Relaxed structures: Al0.5Ga0.5Sb/AlAs0.0625Sb0.9375 on GaSb(001)

Each layer is strained to the substrate's lattice, and an alloy is one quasirandom cell.

A superlattice of the two layers (Al36As2Ga12Sb46), relaxed in r2SCAN:
96
Lattice="8.6394 0 0 0 8.6394 0 0 0 36.9699" pbc="T T T"
Ga 0.019 4.322 0.735
Ga 4.3 4.322 0.735
Al 0 8.636 0.775
Ga 4.32 8.637 0.768
Sb 2.17 0.001 2.312
Sb 2.16 4.319 2.292
Sb 6.479 4.325 2.259
Sb 6.468 8.633 2.311
Al 2.165 2.165 3.849
Al 6.474 2.168 3.841
Al 2.164 6.474 3.845
Ga 6.472 6.468 3.832
Sb 4.321 2.171 5.406
Sb 8.637 2.162 5.393
Sb 4.33 6.468 5.392
Sb 8.626 6.477 5.379
Ga 4.326 4.325 6.945
Al 8.634 4.325 6.941
Al 4.327 8.635 6.946
Al 8.632 8.634 6.943
Sb 6.479 0 8.505
Sb 2.169 4.329 8.48
Sb 6.47 4.32 8.493
Sb 2.159 8.628 8.492
Al 2.163 2.165 10.033
Ga 6.472 2.166 10.036
Ga 2.165 6.471 10.035
Ga 6.474 6.473 10.033
Sb 4.33 2.163 11.584
Sb 8.627 2.173 11.571
Sb 4.322 6.477 11.574
Sb 8.636 6.467 11.561
Ga 4.329 4.324 13.119
Ga 8.63 4.325 13.115
Ga 4.325 8.635 13.109
Al 8.634 8.636 13.103
Sb 2.166 0 14.637
Sb 2.159 4.32 14.635
Sb 6.479 4.327 14.682
Sb 6.472 8.63 14.655
Al 6.476 2.139 16.222
Al 2.163 2.159 16.186
Al 2.162 6.48 16.183
Ga 6.475 6.496 16.218
Sb 0.012 6.502 17.744
Sb 0.019 2.135 17.753
Sb 4.3 2.138 17.759
Sb 4.306 6.499 17.75
Al 0.006 4.321 19.261
Al 4.315 4.321 19.266
Al 0.107 8.637 19.355
Al 4.213 8.637 19.357
Sb 6.481 0 20.798
Sb 2.159 4.324 20.811
Sb 6.481 4.32 20.807
As 2.16 8.638 20.806
Al 2.16 2.055 22.257
Al 6.481 2.154 22.347
Al 6.481 6.486 22.348
Al 2.16 6.586 22.261
Sb 0.023 2.144 23.859
Sb 4.298 2.144 23.858
Sb 0.022 6.497 23.86
Sb 4.299 6.497 23.86
Al 0.002 0.001 25.428
Al 4.32 0.001 25.428
Al 0.017 4.32 25.405
Al 4.304 4.32 25.404
Sb 2.161 0.001 26.974
Sb 6.48 0.001 26.974
Sb 2.161 4.32 26.972
Sb 6.48 4.32 26.972
Al 6.48 2.145 28.541
Al 2.161 2.16 28.518
Al 2.161 6.48 28.518
Al 6.48 6.496 28.541
Sb 0.017 2.139 30.085
Sb 4.304 2.138 30.085
Sb 0.018 6.502 30.086
Sb 4.304 6.502 30.085
Al 0.007 4.32 31.597
Al 4.315 4.32 31.595
Al 0.106 0.001 31.684
Al 4.215 0.001 31.684
As 2.16 0.001 33.133
Sb 6.48 0 33.128
Sb 2.163 4.319 33.144
Sb 6.478 4.32 33.136
Al 2.161 2.053 34.587
Al 2.161 6.587 34.583
Al 6.479 2.154 34.678
Al 6.479 6.485 34.676
Sb 0.022 2.144 36.182
Sb 4.298 2.139 36.186
Sb 0.025 6.494 36.177
Sb 4.296 6.5 36.182
